Relaxed surfaces of AlGeO3 (C2/m)

Miller indices refer to the conventional cell with roughly a = 5.8 Å, b = 8.2 Å, c = 4.5 Å, beta = 99.0°. A slab's termination, or an adsorbate's site, needn't be the most stable one. Unless it was free, the lattice is the bulk crystal's, which may come from another functional.

A (20-1) slab (10 Al, 10 Ge and 30 O atoms), relaxed in r2SCAN:
50
Lattice="6.5054 0 0 1.3413 6.3656 0 0 0 25.3548" pbc="T T F"
O 4.867 2.094 6.969
O 3.053 4.331 6.969
O 6.058 4.914 7.205
Ge 1.476 1.197 7.325
O 0.077 0.063 7.547
Ge 4.621 3.749 7.508
Al 4.733 0.46 7.689
Al 1.426 4.537 7.689
O 2.92 0.481 8.159
O 1.073 2.758 8.159
O 4.869 0.463 9.548
O 1.457 4.669 9.548
Ge 4.499 3.65 9.905
O 1.22 0.989 10.045
Al 3.064 0.604 10.115
Al 1.223 2.873 10.115
O 3.115 2.527 10.19
Ge 7.712 6.256 10.316
O 5.951 2.982 10.71
O 4.145 5.208 10.71
O 3.213 0.746 12.053
O 1.393 2.99 12.053
O 4.275 3.468 12.619
Ge 7.51 6.092 12.641
Ge 2.908 2.359 12.714
Al 6.123 3.099 12.677
O 6.142 4.983 12.736
Al 4.295 5.352 12.677
O 5.863 1.339 13.302
O 2.519 5.461 13.302
O 6.272 3.243 14.645
O 4.467 5.469 14.645
Ge 2.705 2.195 15.039
Al 6.012 1.481 15.24
Al 2.689 5.578 15.24
O 7.302 5.924 15.165
O 1.351 1.096 15.31
Ge 5.919 4.801 15.45
O 4.207 1.622 15.807
O 2.454 3.782 15.807
O 6.156 1.604 17.196
O 2.839 5.693 17.196
Al 4.343 1.626 17.665
Al 2.486 3.914 17.665
O 2.493 2.023 17.808
Ge 5.796 4.702 17.847
Ge 1.094 0.888 18.03
O 4.359 3.537 18.15
O 7.364 4.12 18.385
O 5.55 6.357 18.385

A (111) slab (8 Al, 8 Ge and 24 O atoms), relaxed in r2SCAN:
40
Lattice="4.9619 0 0 1.3848 6.9867 0 0 0 25.2425" pbc="T T F"
O 3.53 0.985 7.021
O 3.848 3.923 7.255
Ge 5.889 6.471 7.593
Al 4.68 2.349 7.709
O 0.781 0.708 7.924
Ge 2.406 4.36 8.139
O 1.373 2.938 8.151
Al 2.368 1.062 8.62
O 4.676 6.394 8.897
O 3.677 2.217 9.22
O 2.67 4.858 9.859
O 1.886 0.608 10.413
Al 4.183 5.854 10.555
O 5.086 4.146 10.806
Ge 4.149 2.648 10.865
Ge 0.473 0.776 11.462
O 5.782 6.32 11.457
Al 1.749 4.625 11.582
O 2.731 2.985 11.845
O 3.171 5.746 12.135
O 0.943 1.294 13.107
O 1.383 4.055 13.397
Al 2.366 2.415 13.66
O 3.294 0.72 13.785
Ge 3.641 6.265 13.781
O 3.99 2.895 14.437
Ge 4.927 4.393 14.378
Al 4.893 1.186 14.687
O 2.228 6.433 14.83
O 1.444 2.182 15.384
O 5.399 4.824 16.022
O 4.401 0.647 16.345
Al 1.747 5.979 16.623
Ge 1.709 2.68 17.103
O 2.742 4.102 17.092
O 3.333 6.332 17.319
Al 4.397 4.692 17.533
Ge 3.187 0.569 17.649
O 5.228 3.117 17.988
O 5.547 6.056 18.222
